Relaxed structures from a DFT study of interstitial H near the interface of amorphous HfO2 on amorphous InGaZn4O7

They can include metastable forms and reference structures, such as a clean host or a free molecule. Learned potentials proposed many of the starting structures, and made any amorphous part.

A periodic cell (Ga11HHf40In11O157Zn44, charge +1), relaxed in r2SCAN:
264
Lattice="11 0 0 0 11 0 0 0 26.5684" pbc="T T T"
O 4.382 8.618 0.143
O 10.948 7.107 0.544
O 2.952 6.474 0.662
In 1.454 2.509 0.854
O 6.764 8.965 0.929
O 9.722 9.482 0.884
Zn 7.321 7.108 1.103
Zn 0.165 10.768 1.061
O 6.175 5.54 1.323
Zn 5.905 1.802 1.425
Zn 2.855 8.36 1.442
O 1.288 4.473 1.485
O 5.18 10.989 1.499
O 1.854 9.95 1.553
In 7.991 10.51 1.57
O 10.857 1.558 2.041
Zn 4.423 6.013 1.965
Zn 3.339 0.068 2.121
Zn 10.174 7.913 2.166
O 7.794 1.434 2.312
O 2.626 1.853 2.476
Zn 5.517 9.178 2.514
O 5.411 3.231 2.605
O 8.91 4.113 2.673
Zn 6.932 4.362 2.696
Ga 9.297 2.346 2.777
O 8.432 7.235 2.779
O 4.243 7.8 2.879
Zn 1.485 5.177 3.224
O 3.462 5.42 3.623
O 0.131 6.53 3.638
O 7.071 9.957 3.59
Zn 0.987 1.808 3.72
In 3.733 3.204 3.738
O 10.236 9.187 3.95
O 4.059 10.568 3.958
In 9.069 5.689 4.109
Zn 5.842 0.255 4.402
O 1.712 3.508 4.439
Zn 8.184 8.609 4.371
O 9.93 1.859 4.53
O 7.119 4.864 4.633
Ga 3.658 7.061 4.591
O 2.219 8.364 4.661
Ga 0.419 7.976 4.754
Zn 10.059 10.935 4.759
O 5.033 2.05 5.045
O 1.306 0.312 5.109
Ga 2.795 10.073 5.129
Zn 6.354 3.361 5.467
O 8.275 7.191 5.67
O 5.068 7.407 5.728
Zn 1.054 4.65 5.919
O 10.057 4.951 5.856
Zn 9.555 3.061 6.105
Zn 6.531 6.148 6.079
O 2.391 6.038 6.261
O 8.943 10.448 6.276
O 6.098 10.89 6.422
O 0.091 7.887 6.56
Ga 1.184 1.36 6.654
Zn 5.431 9.027 6.727
Zn 4.69 1.282 6.779
O 7.787 2.448 6.815
O 3.488 9.712 6.822
O 0.426 2.987 6.942
O 5.369 4.53 6.857
Ga 7.722 0.556 7.066
In 9.474 6.54 7.304
O 2.857 1.256 7.438
Zn 10.318 9.537 7.354
Zn 3.717 5.26 7.495
Zn 1.975 7.525 7.508
O 0.162 0.276 7.749
O 7.633 5.567 8.008
In 6.592 3.686 8.399
O 6.405 8.37 8.366
Ga 2.754 10.523 8.404
O 5.249 2.056 8.493
Zn 0.591 3.871 8.737
O 10.704 5.594 8.741
O 1.63 9.06 8.656
O 3.474 6.875 8.839
O 9.595 8.354 8.817
O 7.669 0.307 8.942
O 2.55 4.164 8.865
Zn 3.292 2.39 9.168
Zn 4.597 8.361 9.419
Ga 0.226 0.899 9.486
In 6.677 6.447 9.637
In 7.895 9.298 9.587
O 4.248 10.271 9.571
Zn 5.707 0.605 9.667
O 2.029 0.68 9.84
O 10.647 2.56 9.832
O 5.267 4.88 9.992
In 0.338 9.001 10.233
O 7.369 3.312 10.412
Ga 10.258 6.019 10.447
O 10.173 10.702 10.405
In 3.232 5.482 10.451
Zn 8.104 1.516 10.589
O 8.431 6.314 10.893
O 5.82 7.853 10.862
O 3.954 2.166 11.002
O 0.5 7.182 11.133
Zn 5.505 3.362 11.32
O 6.488 0.698 11.428
In 3.417 10.997 11.514
Zn 8.384 4.43 11.661
O 10.366 4.615 11.675
O 8.189 9.237 11.656
Zn 10.761 2.701 11.776
O 1.674 9.751 11.893
O 2.174 4.548 12.056
O 3.602 6.735 12.202
Zn 9.475 10.667 12.221
O 9.098 1.633 12.313
Zn 2.06 7.932 12.315
Zn 2.66 2.641 12.382
Zn 8.219 7.479 12.581
Ga 5.051 7.793 12.609
O 4.686 9.612 12.552
Zn 6.587 10.154 12.572
H 6.474 1.44 12.863
O 0.958 1.787 12.962
Zn 0.533 5.42 13.069
O 5.085 3.965 13.159
O 3.761 0.908 13.423
O 6.49 6.966 13.433
O 8.158 4.156 13.557
Zn 3.405 5.08 13.605
Zn 1.061 10.829 13.694
O 6.602 1.718 13.828
O 1.333 7.062 13.846
O 10.187 9.932 13.83
Ga 8.389 2.359 13.933
O 9.472 6.714 13.87
Zn 6.41 5.037 14.011
O 7.124 9.534 14.317
O 2.873 3.15 14.385
Zn 10.725 8.101 14.387
Zn 4.113 10.22 14.544
O 10.852 4.25 14.594
Hf 4.718 2.243 14.697
O 4.492 8.155 14.73
O 2.197 9.655 14.839
Hf 1.042 2.653 14.994
O 9.417 1.549 15.204
Hf 9.235 5.285 15.338
O 3.067 5.709 15.438
Hf 8.726 10.299 15.365
Hf 2.568 7.674 15.477
Hf 6.475 7.824 15.548
O 1.031 0.795 15.556
O 7.226 5.872 15.627
O 4.747 0.688 16.008
O 5.055 3.761 16.033
O 8.455 8.338 16.126
O 8.182 3.726 16.191
O 0.64 7.942 16.198
O 7.52 0.489 16.473
O 10.245 9.989 16.595
O 1.768 3.293 16.789
Hf 1.312 10.258 16.871
O 5.35 6.578 17.027
O 5.86 9.107 17.01
Hf 3.335 4.614 17.14
O 9.798 6.022 17.119
O 2.894 8.79 17.205
Hf 8.709 2.056 17.255
Hf 6.576 4.711 17.388
Hf 10.079 8.028 17.489
Hf 5.837 0.078 17.649
O 1.927 0.696 18.073
O 10.217 3.505 18.077
Hf 4.457 7.929 18.213
O 10.16 1.019 18.281
O 7.231 2.898 18.337
O 2.935 6.237 18.289
Hf 0.885 2.298 18.521
O 4.86 4.272 18.495
O 7.664 5.808 18.73
O 0.3 9.405 18.656
O 7.52 0.345 18.943
O 8.719 8.68 18.913
O 4.737 9.89 18.967
O 5.083 1.495 19.199
O 2.302 3.808 19.187
Hf 9.54 5.104 19.19
O 0.259 6.85 19.31
Hf 9.36 10.605 19.57
O 5.624 7.419 19.839
Hf 4.171 3.232 20.091
Hf 1.819 5.676 20.081
Hf 7.193 1.996 20.322
Hf 7.646 7.699 20.308
O 8.63 3.643 20.394
Hf 1.058 8.775 20.38
O 0.618 1.999 20.522
O 2.748 7.57 20.591
O 2.381 10.314 20.557
Hf 4.342 10.975 20.554
O 10.933 4.672 20.733
O 8.972 1.124 20.839
O 8.963 6.404 20.933
O 5.878 3.419 21.108
O 10.867 10.348 21.059
O 3.317 1.672 21.18
O 3.548 4.993 21.181
O 8.335 9.52 21.279
O 6.159 0.511 21.413
Hf 9.999 2.74 21.576
Hf 4.673 7.383 21.676
Hf 1.57 0.714 21.845
O 4.689 9.448 21.893
O 10.939 7.988 22.061
O 6.691 7.989 22.168
O 1.391 5.947 22.307
Hf 10.202 5.896 22.469
O 5.721 5.882 22.646
O 7.835 2.529 22.665
Hf 6.569 10.043 22.724
Hf 9.867 9.868 22.85
O 10.827 1.152 22.95
O 1.721 3.261 22.964
Hf 6.529 4.068 22.974
O 1.63 9.722 23.002
Hf 2.944 4.685 23.14
O 10.287 3.943 23.206
O 8.258 5.486 23.436
O 3.547 7.285 23.362
Hf 1.518 7.711 23.468
O 4.61 3.481 23.633
O 8.265 10.886 23.555
O 2.352 0.999 23.785
O 8.82 8.265 23.782
Hf 7.094 7.074 24.099
O 5.709 0.588 24.23
Hf 0.53 2.47 24.492
O 10.941 6.714 24.473
O 6.03 8.881 24.509
Hf 7.748 1.508 24.653
O 10.769 9.669 24.734
Hf 4.049 1.889 24.86
Zn 9.127 4.143 24.902
O 2.448 5.678 24.862
O 7.172 3.577 24.971
Hf 1.829 10.432 24.997
O 9.535 2.093 25.107
O 5.585 6.113 25.263
O 2.133 8.415 25.29
Hf 3.9 7.167 25.473
O 2.384 2.91 25.597
Hf 9.841 8.09 25.639
O 10.972 4.102 25.748
O 3.647 0.027 25.774
O 8.176 6.999 25.913
O 0.807 0.87 26.063
Hf 5.548 10.184 26.062
O 7.287 0.377 26.306
Zn 5.9 4.401 26.266
O 5.103 2.606 26.384
Hf 1.089 5.632 26.41

A periodic cell (Ga11HHf40In11O157Zn44, charge +1), relaxed in r2SCAN:
264
Lattice="11 0 0 0 11 0 0 0 26.5684" pbc="T T T"
O 4.395 8.608 0.129
O 2.957 6.466 0.65
O 10.95 7.114 0.554
In 1.476 2.516 0.849
O 6.774 8.969 0.915
O 9.716 9.495 0.877
Zn 7.336 7.11 1.112
Zn 0.153 10.787 1.052
O 6.173 5.551 1.315
Zn 5.896 1.796 1.438
Zn 2.861 8.364 1.432
O 1.292 4.478 1.478
O 1.867 9.966 1.456
O 5.172 10.978 1.525
In 7.987 10.515 1.582
O 10.857 1.573 2.023
Zn 4.421 6.011 1.968
Zn 3.325 0.056 2.149
Zn 10.165 7.925 2.178
O 7.795 1.445 2.308
O 2.624 1.856 2.479
Zn 5.535 9.144 2.502
O 5.396 3.246 2.589
O 8.9 4.127 2.672
Zn 6.926 4.367 2.69
Ga 9.297 2.362 2.767
O 8.421 7.256 2.785
O 4.234 7.804 2.867
Zn 1.464 5.178 3.224
O 3.445 5.426 3.615
O 7.045 9.958 3.58
Zn 0.98 1.838 3.715
In 3.726 3.217 3.738
O 0.108 6.512 3.653
O 10.249 9.177 3.916
O 3.988 10.579 4.008
In 9.046 5.707 4.118
Zn 5.786 0.237 4.378
O 1.711 3.525 4.446
Zn 8.198 8.672 4.43
O 9.949 1.878 4.511
O 7.092 4.883 4.62
Ga 3.623 7.061 4.588
O 2.185 8.356 4.578
Zn 10.119 10.943 4.716
Ga 0.397 7.96 4.769
O 5.021 2.06 5.031
O 1.266 0.301 5.093
Ga 2.733 10.036 5.165
Zn 6.352 3.367 5.455
O 8.264 7.2 5.674
O 5.04 7.394 5.715
Zn 1.042 4.688 5.921
O 10.043 4.963 5.865
Zn 9.553 3.069 6.091
Zn 6.518 6.151 6.075
O 8.893 10.413 6.125
O 2.363 6.094 6.277
O 6.004 10.852 6.39
Ga 1.174 1.351 6.639
O 0.08 7.939 6.577
O 7.76 2.432 6.739
Zn 5.359 8.995 6.744
Zn 4.662 1.304 6.762
Ga 7.68 0.515 6.945
O 0.442 2.99 6.928
O 5.349 4.522 6.865
O 3.291 9.508 6.885
In 9.462 6.573 7.321
O 2.843 1.147 7.413
Zn 10.191 9.565 7.362
Zn 3.707 5.309 7.467
Zn 1.979 7.663 7.545
O 0.114 0.287 7.716
O 7.629 5.533 7.984
In 6.595 3.66 8.386
O 6.343 8.365 8.364
O 5.227 2.043 8.488
Ga 2.654 10.465 8.462
Zn 0.609 3.878 8.713
O 10.679 5.575 8.736
O 7.69 0.291 8.768
O 3.479 6.911 8.847
O 9.404 8.4 8.766
O 1.465 9.084 8.848
O 2.575 4.15 8.873
Zn 3.298 2.364 9.182
Ga 0.229 0.921 9.446
Zn 4.62 8.367 9.458
Zn 5.731 0.576 9.615
In 6.726 6.478 9.602
O 4.195 10.267 9.59
O 2.027 0.775 9.844
O 10.627 2.585 9.809
In 7.711 9.363 9.785
O 5.311 4.927 10
In 10.95 8.946 10.312
Zn 8.301 1.377 10.426
O 7.339 3.119 10.414
In 3.231 5.514 10.426
O 10.089 10.885 10.405
Ga 10.264 5.919 10.466
O 8.416 6.128 10.884
O 6.016 7.984 10.877
O 4.062 2.106 11.012
O 6.876 0.048 11.114
O 0.514 7.112 11.094
Zn 5.496 3.433 11.28
O 8.879 8.896 11.523
In 3.323 10.967 11.512
Zn 8.396 4.267 11.626
O 10.395 4.543 11.713
Zn 10.779 2.628 11.765
O 1.576 9.774 11.919
O 2.257 4.555 12.061
O 3.67 6.818 12.126
Zn 2.041 7.935 12.207
O 9.084 1.607 12.345
Zn 9.436 10.634 12.274
Zn 2.718 2.637 12.372
Zn 8.294 7.373 12.553
Ga 5.126 7.859 12.593
O 4.665 9.659 12.574
H 6.509 1.859 12.839
Zn 6.443 10.454 12.847
O 1.008 1.784 12.961
Zn 0.518 5.432 13.08
O 5.133 3.925 13.169
O 3.785 0.925 13.412
O 6.54 6.973 13.421
O 8.153 4.095 13.547
Zn 3.429 5.1 13.594
Zn 1.058 10.809 13.689
O 6.625 1.608 13.769
O 1.384 7.073 13.801
O 9.547 6.641 13.877
O 10.207 9.939 13.9
Ga 8.462 2.331 13.981
Zn 6.446 5.047 13.989
O 7.187 9.533 14.3
O 2.893 3.155 14.394
Zn 10.748 8.083 14.37
O 10.868 4.214 14.601
Zn 4.082 10.236 14.573
Hf 4.706 2.264 14.709
O 4.537 8.165 14.721
O 2.208 9.657 14.849
Hf 1.057 2.627 14.993
O 9.484 1.538 15.252
Hf 9.255 5.241 15.346
O 3.107 5.712 15.427
Hf 2.595 7.676 15.443
Hf 8.78 10.268 15.413
Hf 6.509 7.811 15.55
O 1.06 0.775 15.571
O 7.248 5.854 15.617
O 4.767 0.687 15.993
O 5.066 3.757 16.047
O 8.49 8.311 16.122
O 8.179 3.684 16.188
O 0.666 7.915 16.183
O 7.526 0.507 16.434
O 10.272 9.964 16.667
O 1.789 3.286 16.786
Hf 1.345 10.243 16.888
O 5.389 6.591 17.019
O 5.902 9.118 17.004
Hf 3.345 4.621 17.144
O 9.807 5.987 17.106
O 2.933 8.788 17.181
Hf 8.719 2.037 17.299
Hf 6.6 4.715 17.395
Hf 10.141 7.978 17.52
Hf 5.862 0.087 17.641
O 1.963 0.685 18.084
O 10.228 3.488 18.092
Hf 4.487 7.937 18.201
O 10.203 1.003 18.292
O 2.954 6.248 18.289
O 7.258 2.936 18.368
Hf 0.911 2.289 18.517
O 4.877 4.293 18.494
O 7.689 5.829 18.73
O 0.386 9.342 18.678
O 7.573 0.397 18.9
O 8.757 8.682 18.912
O 4.76 9.902 18.958
O 5.11 1.506 19.188
O 2.319 3.819 19.174
Hf 9.569 5.108 19.192
O 0.214 6.763 19.242
Hf 9.382 10.604 19.581
O 5.636 7.427 19.837
Hf 4.191 3.246 20.089
Hf 1.818 5.674 20.077
Hf 7.22 2.023 20.343
Hf 7.666 7.699 20.299
O 8.649 3.66 20.425
Hf 1.112 8.824 20.433
O 0.65 2.008 20.52
Hf 4.376 10.994 20.55
O 2.75 7.565 20.603
O 2.414 10.345 20.585
O 10.954 4.666 20.746
O 8.996 1.139 20.837
O 8.976 6.409 20.942
O 5.891 3.437 21.11
O 10.886 10.373 21.065
O 3.355 1.69 21.185
O 3.54 4.977 21.188
O 8.355 9.531 21.272
O 6.193 0.513 21.398
Hf 10.034 2.751 21.576
Hf 4.692 7.392 21.68
Hf 1.6 0.753 21.869
O 4.715 9.459 21.883
O 10.958 7.986 22.057
O 6.714 7.995 22.162
O 1.397 5.938 22.312
Hf 10.203 5.901 22.484
O 5.737 5.893 22.632
O 7.822 2.527 22.667
Hf 6.597 10.045 22.719
O 1.707 3.213 22.934
Hf 9.897 9.877 22.863
O 10.84 1.155 22.958
Hf 6.533 4.079 22.985
O 1.625 9.716 23.006
Hf 2.921 4.65 23.137
O 10.289 3.947 23.215
O 8.265 5.49 23.446
O 3.566 7.309 23.364
Hf 1.532 7.7 23.477
O 4.61 3.486 23.631
O 8.287 10.892 23.556
O 2.383 0.981 23.797
O 8.84 8.271 23.781
Hf 7.108 7.085 24.101
O 5.723 0.596 24.22
Hf 0.521 2.467 24.508
O 10.945 6.718 24.479
O 6.056 8.896 24.502
Hf 7.747 1.509 24.655
O 2.442 5.684 24.841
O 10.779 9.682 24.751
Hf 4.066 1.885 24.861
Zn 9.129 4.148 24.914
O 7.178 3.58 24.977
Hf 1.846 10.426 25.02
O 9.535 2.096 25.115
O 5.599 6.109 25.247
O 2.138 8.406 25.296
Hf 3.91 7.154 25.468
O 2.391 2.924 25.577
O 10.975 4.109 25.748
Hf 9.846 8.102 25.651
O 3.667 0.03 25.78
O 8.183 7.008 25.914
O 0.817 0.886 26.053
Hf 5.559 10.18 26.067
O 7.283 0.384 26.311
Zn 5.907 4.402 26.274
O 5.11 2.604 26.386
Hf 1.091 5.643 26.409

A periodic cell (Ga11HHf40In11O157Zn44, charge +1), relaxed in r2SCAN:
264
Lattice="11 0 0 0 11 0 0 0 26.5684" pbc="T T T"
O 4.387 8.594 0.146
O 10.95 7.101 0.555
O 2.946 6.453 0.672
In 1.49 2.496 0.842
O 6.774 8.948 0.916
O 9.717 9.48 0.877
Zn 7.345 7.09 1.113
Zn 0.152 10.771 1.051
O 6.18 5.53 1.31
Zn 5.913 1.772 1.433
O 1.868 9.948 1.441
O 1.287 4.452 1.476
Zn 2.858 8.343 1.464
O 5.18 10.958 1.53
In 7.99 10.492 1.587
O 10.875 1.551 2.017
Zn 4.435 5.994 1.968
Zn 3.33 0.032 2.139
Zn 10.176 7.917 2.177
O 7.814 1.424 2.305
O 2.644 1.835 2.463
Zn 5.539 9.116 2.508
O 5.431 3.215 2.597
O 8.927 4.108 2.644
Zn 6.954 4.347 2.667
Ga 9.316 2.342 2.756
O 8.435 7.236 2.775
O 4.241 7.776 2.875
Zn 1.487 5.154 3.216
O 3.466 5.387 3.598
O 0.129 6.489 3.648
O 7.053 9.935 3.576
Zn 1 1.813 3.705
In 3.748 3.185 3.727
O 10.268 9.156 3.905
O 3.989 10.555 3.999
In 9.075 5.683 4.095
Zn 5.785 0.197 4.383
O 1.733 3.492 4.431
Zn 8.213 8.658 4.422
O 9.97 1.859 4.499
O 7.128 4.859 4.596
Ga 3.615 7.016 4.596
O 2.195 8.338 4.55
Zn 10.144 10.925 4.701
Ga 0.414 7.94 4.762
O 5.037 2.025 5.027
O 1.281 0.28 5.084
Ga 2.741 10.008 5.159
Zn 6.379 3.333 5.403
O 8.298 7.181 5.651
O 5.048 7.355 5.707
O 10.069 4.933 5.847
Zn 1.062 4.657 5.893
Zn 6.55 6.135 6.039
Zn 9.58 3.039 6.08
O 8.909 10.389 6.099
O 2.384 6.074 6.201
O 5.995 10.8 6.387
Ga 1.21 1.323 6.635
O 0.116 7.936 6.576
O 7.782 2.392 6.705
Zn 4.694 1.286 6.768
O 5.396 4.487 6.82
Zn 5.323 8.934 6.799
Ga 7.676 0.471 6.915
O 0.474 2.962 6.919
O 3.259 9.462 6.887
In 9.499 6.556 7.288
O 2.877 1.109 7.412
Zn 3.762 5.311 7.369
Zn 10.184 9.551 7.354
Zn 2.018 7.66 7.527
O 0.163 0.245 7.718
O 7.683 5.518 7.944
In 6.66 3.641 8.327
O 6.301 8.321 8.395
O 5.274 2.025 8.493
Ga 2.665 10.426 8.48
O 7.692 0.236 8.729
Zn 0.69 3.883 8.687
O 10.755 5.587 8.697
O 3.561 6.874 8.692
O 9.397 8.382 8.752
O 2.645 4.133 8.854
O 1.501 9.031 8.919
Zn 3.337 2.34 9.172
Ga 0.262 0.934 9.431
Zn 5.755 0.514 9.595
In 6.769 6.48 9.553
Zn 4.587 8.304 9.626
O 4.208 10.228 9.608
O 2.054 0.765 9.836
O 10.711 2.613 9.797
In 7.699 9.345 9.81
O 5.439 4.88 9.996
O 7.468 3.096 10.321
In 3.404 5.543 10.321
In 10.908 8.96 10.303
Zn 8.333 1.323 10.378
Ga 10.275 5.917 10.402
O 10.086 10.931 10.38
O 8.445 6.104 10.86
O 6.247 8.027 10.92
O 4.109 2.04 11.004
O 6.928 0.034 11.101
Zn 5.665 3.196 11.147
O 0.426 7.129 11.167
O 3.733 7.349 11.528
O 8.97 8.899 11.509
In 3.327 10.977 11.517
Zn 8.424 4.252 11.607
O 10.462 4.559 11.684
Zn 10.758 2.626 11.754
O 1.55 9.858 11.973
O 2.823 4.618 12.079
Zn 2.017 7.99 12.11
O 9.074 1.631 12.318
Zn 9.408 10.66 12.254
Zn 2.784 2.641 12.393
Zn 8.22 7.416 12.481
Ga 5.166 8.019 12.546
O 4.748 9.826 12.624
H 4.446 4.359 12.729
O 1.024 1.899 12.968
O 5.274 3.907 13.021
Zn 6.421 10.841 12.95
Zn 0.107 5.703 13.096
O 6.49 7.01 13.41
O 3.662 1.003 13.471
O 8.165 4.135 13.537
O 1.502 7.017 13.729
Zn 1.044 10.911 13.69
O 6.53 1.643 13.867
Ga 8.268 2.308 13.892
Zn 2.7 5.239 13.872
O 9.536 6.711 13.868
O 10.2 10.014 13.891
Zn 6.475 5.102 13.973
O 7.162 9.586 14.274
O 2.906 3.286 14.399
Zn 10.717 8.191 14.361
Zn 4.067 10.292 14.575
Hf 4.768 2.235 14.73
O 10.902 4.337 14.651
O 4.486 8.18 14.655
O 2.178 9.758 14.898
Hf 1.077 2.717 14.993
O 9.33 1.568 15.206
Hf 9.24 5.283 15.414
Hf 8.726 10.338 15.382
Hf 2.584 7.795 15.475
Hf 6.491 7.863 15.523
O 0.967 0.874 15.587
O 2.972 5.816 15.646
O 7.246 5.91 15.609
O 4.721 0.695 16.032
O 5.064 3.805 16.021
O 0.611 7.938 16.1
O 8.468 8.346 16.103
O 8.18 3.77 16.232
O 7.512 0.481 16.529
O 10.238 10.008 16.627
O 1.792 3.311 16.811
Hf 1.293 10.325 16.891
O 5.372 6.591 17.02
O 5.838 9.125 16.977
Hf 8.718 2.068 17.248
Hf 3.335 4.63 17.244
O 9.805 6.044 17.159
O 2.878 8.784 17.228
Hf 6.574 4.716 17.393
Hf 10.101 8.051 17.491
Hf 5.834 0.084 17.683
O 1.943 0.73 18.087
O 10.221 3.522 18.067
Hf 4.477 7.916 18.222
O 10.155 1.03 18.294
O 7.224 2.87 18.334
O 3.01 6.253 18.434
Hf 0.878 2.322 18.534
O 4.888 4.251 18.525
O 0.334 9.399 18.644
O 7.66 5.798 18.74
O 8.733 8.665 18.913
O 7.496 0.303 18.992
O 4.747 9.873 18.983
O 5.075 1.484 19.214
O 2.314 3.823 19.2
Hf 9.536 5.106 19.218
O 0.288 6.861 19.333
Hf 9.35 10.603 19.585
O 5.624 7.417 19.854
Hf 4.176 3.22 20.13
Hf 1.816 5.676 20.154
Hf 7.196 1.984 20.333
Hf 7.651 7.702 20.325
O 8.636 3.631 20.389
Hf 1.056 8.771 20.396
O 0.62 1.998 20.526
O 2.383 10.316 20.572
Hf 4.344 10.96 20.574
O 10.931 4.669 20.746
O 2.711 7.564 20.726
O 8.976 1.122 20.847
O 8.961 6.4 20.949
O 5.89 3.409 21.122
O 10.864 10.338 21.06
O 3.329 1.664 21.202
O 3.547 4.958 21.233
O 8.343 9.513 21.281
O 6.156 0.511 21.433
Hf 10.002 2.739 21.591
Hf 4.683 7.368 21.705
Hf 1.572 0.718 21.865
O 4.694 9.439 21.91
O 10.949 7.965 22.064
O 6.7 7.989 22.18
O 1.386 5.896 22.348
Hf 10.189 5.9 22.512
O 5.755 5.874 22.643
O 7.848 2.526 22.67
Hf 6.578 10.04 22.738
O 1.696 3.188 22.934
Hf 9.893 9.853 22.87
O 10.82 1.136 22.957
Hf 6.533 4.056 22.993
O 1.597 9.71 23.015
O 10.284 3.936 23.219
Hf 2.913 4.615 23.176
O 3.578 7.274 23.394
O 8.267 5.473 23.46
Hf 1.55 7.69 23.456
O 4.613 3.459 23.636
O 8.28 10.872 23.563
O 2.373 0.956 23.796
O 8.845 8.241 23.779
Hf 7.101 7.068 24.113
O 5.722 0.575 24.23
Hf 0.517 2.445 24.507
O 10.957 6.713 24.479
O 6.06 8.88 24.519
Hf 7.75 1.488 24.667
O 10.762 9.681 24.765
Hf 4.063 1.856 24.863
Zn 9.127 4.128 24.924
O 2.449 5.654 24.871
O 7.174 3.556 24.983
Hf 1.837 10.407 25.027
O 9.534 2.077 25.126
O 5.594 6.093 25.258
O 2.135 8.387 25.285
Hf 3.902 7.134 25.493
O 2.392 2.91 25.562
O 10.974 4.092 25.745
Hf 9.85 8.086 25.653
O 3.663 0.01 25.785
O 8.187 6.99 25.916
O 0.818 0.876 26.054
Hf 5.556 10.16 26.081
O 7.281 0.37 26.32
Zn 5.897 4.379 26.274
O 5.099 2.582 26.391
Hf 1.085 5.625 26.416
